Relaxed structures: P-3m1 SnS2(0001) on Cmcm Al2TiO5(010)

6 cells of SnS2(0001) on 2 of Al2TiO5(010), with [11-20] along [100]; the film is strained by +1.3% and −2.0% in the plane and +0.6% along its normal. The learned potential PET-MAD placed the film on the substrate, for up to three pairs of terminations. DFT then relaxed up to 6 Å on each side of the interface, with the rest of the substrate held and the rest of the film rigid, and the same atoms of each slab alone.

The interface (32 Al, 80 O, 48 S, 24 Sn and 16 Ti atoms), relaxed in r2SCAN+rVV10:
200
Lattice="3.5901 0 0 0 19.2822 0 0 0 56" pbc="T T F"
O 3.589 0.972 7.506
O 3.586 3.851 7.503
O 3.589 10.613 7.506
O 3.586 13.492 7.503
Ti 3.589 2.413 8.527
Ti 3.589 12.054 8.527
Al 3.589 5.256 8.58
Al 0 9.207 8.583
Al 3.589 14.898 8.58
Al 0 18.848 8.583
O 1.794 5.519 8.773
O 1.795 8.951 8.778
O 1.794 15.16 8.773
O 1.795 18.592 8.778
O 3.589 7.234 9.228
O 3.589 16.875 9.228
O 1.794 2.412 9.464
O 1.794 12.053 9.464
Ti 1.794 7.231 10.047
Ti 1.794 16.872 10.047
O 3.589 0.617 10.089
O 3.589 4.205 10.086
O 3.589 10.258 10.089
O 3.589 13.846 10.086
Al 1.793 0.648 10.459
Al 1.793 4.171 10.459
Al 1.793 10.289 10.459
Al 1.793 13.812 10.459
O 1.794 5.931 11.32
O 1.793 8.529 11.322
O 1.794 15.572 11.32
O 1.793 18.17 11.322
O 1.794 1.138 12.194
O 1.794 3.681 12.193
O 1.794 10.779 12.194
O 1.794 13.322 12.193
Al 1.795 5.361 13.068
Al 1.795 9.101 13.068
Al 1.795 15.002 13.068
Al 1.795 18.742 13.068
Ti 1.795 2.41 13.484
O 0 5.46 13.505
O 0 9.002 13.505
Ti 1.795 12.051 13.484
O 0 15.1 13.505
O 0 18.643 13.505
O 1.795 7.231 13.946
O 1.795 16.872 13.946
O 0 2.41 14.234
O 0 12.051 14.234
O 1.795 0.639 14.675
O 1.795 4.182 14.675
Ti 0 7.231 14.696
O 1.795 10.28 14.675
O 1.795 13.823 14.675
Ti 0 16.872 14.696
Al 0 0.54 15.112
Al 0 4.28 15.112
Al 0 10.182 15.112
Al 0 13.921 15.112
O 0 5.948 16.007
O 0 8.514 16.007
O 0 15.589 16.007
O 0 18.155 16.007
O 0 1.127 16.837
O 0 3.693 16.837
O 0 10.768 16.837
O 0 13.334 16.837
Al 0 5.361 17.732
Al 0 9.101 17.732
Al 0 15.002 17.732
Al 0 18.742 17.732
Ti 0 2.41 18.147
Ti 0 12.051 18.147
O 1.795 5.46 18.168
O 1.795 9.002 18.168
O 1.795 15.1 18.168
O 1.795 18.643 18.168
O 0 7.231 18.61
O 0 16.872 18.61
O 1.795 2.41 18.897
O 1.795 12.051 18.897
O 0 0.639 19.339
O 0 4.182 19.339
O 0 10.28 19.339
O 0 13.823 19.339
Ti 1.795 7.231 19.36
Ti 1.795 16.872 19.36
Al 1.795 0.54 19.776
Al 1.795 4.28 19.776
Al 1.795 10.182 19.776
Al 1.795 13.921 19.776
O 1.795 5.956 20.658
O 1.795 8.506 20.659
O 1.795 15.598 20.655
O 1.795 18.146 20.656
O 1.796 1.118 21.521
O 1.795 3.705 21.527
O 1.795 10.758 21.528
O 1.795 13.345 21.522
Al 1.796 5.443 22.385
Al 1.796 9.021 22.386
Al 1.796 15.093 22.383
Al 1.795 18.653 22.383
Ti 1.796 2.408 22.812
O 0.001 5.409 22.778
O 0.001 9.056 22.782
Ti 1.796 12.055 22.814
O 0.001 15.073 22.761
O 0 18.675 22.761
O 1.796 7.232 23.333
O 1.795 16.874 23.354
O 0.001 2.399 23.618
O 0.001 12.067 23.619
O 1.796 0.684 24.057
O 1.796 4.117 24.09
O 1.796 10.348 24.095
O 1.795 13.782 24.057
Ti 0.001 7.233 24.25
Al 0.001 0.446 24.275
Al 0.001 4.37 24.314
Al 0.001 10.094 24.321
Al 0 14.02 24.275
Ti 0 16.874 24.272
O 0.001 5.832 25.321
O 0.001 8.63 25.326
O 0.001 15.451 25.323
O 0 18.298 25.323
S 1.801 7.269 27.541
S 0.007 3.946 27.613
S 0.007 10.602 27.569
S 1.803 0.785 27.754
S 1.803 13.766 27.752
S 0.008 16.903 27.907
Sn 0.007 6.198 28.981
Sn 1.802 9.405 28.989
Sn 1.803 2.943 29.141
Sn 0.008 12.639 29.17
Sn 0.008 19.032 29.285
Sn 1.803 15.851 29.351
S 1.802 5.144 30.484
S 0.007 8.349 30.458
S 1.803 11.476 30.564
S 0.008 1.939 30.661
S 0.008 14.693 30.758
S 1.803 18.013 30.795
S 1.802 0.821 33.684
S 0.007 4.035 33.684
S 1.802 7.249 33.684
S 0.007 10.463 33.684
S 1.802 13.676 33.684
S 0.007 16.89 33.684
Sn 1.801 2.968 35.156
Sn 0.006 6.182 35.156
Sn 1.801 9.396 35.156
Sn 0.006 12.609 35.156
Sn 1.801 15.823 35.156
Sn 0.006 19.037 35.156
S 0.004 1.898 36.624
S 1.799 5.112 36.624
S 0.004 8.325 36.624
S 1.799 11.539 36.624
S 0.004 14.753 36.624
S 1.799 17.966 36.624
S 1.802 0.821 39.647
S 0.007 4.035 39.647
S 1.802 7.249 39.647
S 0.007 10.463 39.647
S 1.802 13.676 39.647
S 0.007 16.89 39.647
Sn 1.801 2.968 41.119
Sn 0.006 6.182 41.119
Sn 1.801 9.396 41.119
Sn 0.006 12.609 41.119
Sn 1.801 15.823 41.119
Sn 0.006 19.037 41.119
S 0.004 1.898 42.587
S 1.799 5.112 42.587
S 0.004 8.325 42.587
S 1.799 11.539 42.587
S 0.004 14.753 42.587
S 1.799 17.966 42.587
S 1.799 0.801 45.599
S 0.004 4.015 45.599
S 1.799 7.228 45.599
S 0.004 10.442 45.599
S 1.799 13.656 45.599
S 0.004 16.87 45.599
Sn 1.8 2.946 47.068
Sn 0.005 6.16 47.068
Sn 1.8 9.373 47.068
Sn 0.005 12.587 47.068
Sn 1.8 15.8 47.068
Sn 0.005 19.014 47.068
S 0.003 1.873 48.537
S 1.798 5.087 48.537
S 0.003 8.301 48.537
S 1.798 11.514 48.537
S 0.003 14.728 48.537
S 1.798 17.942 48.537

The strained slab of P-3m1 SnS2(0001) alone (48 S and 24 Sn atoms), relaxed in r2SCAN+rVV10:
72
Lattice="3.5901 0 0 0 19.2822 0 0 0 34.56" pbc="T T F"
S 1.803 0.834 6.881
S 0.008 4.048 6.881
S 1.803 7.262 6.881
S 0.008 10.475 6.881
S 1.803 13.689 6.881
S 0.008 16.903 6.881
Sn 1.802 2.978 8.351
Sn 0.007 6.191 8.351
Sn 1.802 9.405 8.351
Sn 0.007 12.619 8.351
Sn 1.802 15.832 8.351
Sn 0.007 19.046 8.351
S 0.005 1.907 9.82
S 1.8 5.12 9.82
S 0.005 8.334 9.82
S 1.8 11.548 9.82
S 0.005 14.761 9.82
S 1.8 17.975 9.82
S 1.799 0.809 12.826
S 0.004 4.023 12.826
S 1.799 7.236 12.826
S 0.004 10.45 12.826
S 1.799 13.664 12.826
S 0.004 16.878 12.826
Sn 1.798 2.956 14.297
Sn 0.003 6.17 14.297
Sn 1.798 9.383 14.297
Sn 0.003 12.597 14.297
Sn 1.798 15.811 14.297
Sn 0.003 19.024 14.297
S 0.001 1.886 15.765
S 1.796 5.099 15.765
S 0.001 8.313 15.765
S 1.796 11.527 15.765
S 0.001 14.74 15.765
S 1.796 17.954 15.765
S 1.799 0.809 18.789
S 0.004 4.023 18.789
S 1.799 7.236 18.789
S 0.004 10.45 18.789
S 1.799 13.664 18.789
S 0.004 16.878 18.789
Sn 1.798 2.956 20.261
Sn 0.003 6.17 20.261
Sn 1.798 9.383 20.261
Sn 0.003 12.597 20.261
Sn 1.798 15.811 20.261
Sn 0.003 19.024 20.261
S 0.001 1.886 21.729
S 1.796 5.099 21.729
S 0.001 8.313 21.729
S 1.796 11.527 21.729
S 0.001 14.74 21.729
S 1.796 17.954 21.729
S 1.796 0.789 24.74
S 0.001 4.002 24.74
S 1.796 7.216 24.74
S 0.001 10.43 24.74
S 1.796 13.643 24.74
S 0.001 16.857 24.74
Sn 1.797 2.933 26.21
Sn 0.002 6.147 26.21
Sn 1.797 9.361 26.21
Sn 0.002 12.574 26.21
Sn 1.797 15.788 26.21
Sn 0.002 19.002 26.21
S 0 1.861 27.678
S 1.795 5.075 27.678
S 0 8.288 27.678
S 1.795 11.502 27.678
S 0 14.716 27.678
S 1.795 17.929 27.678
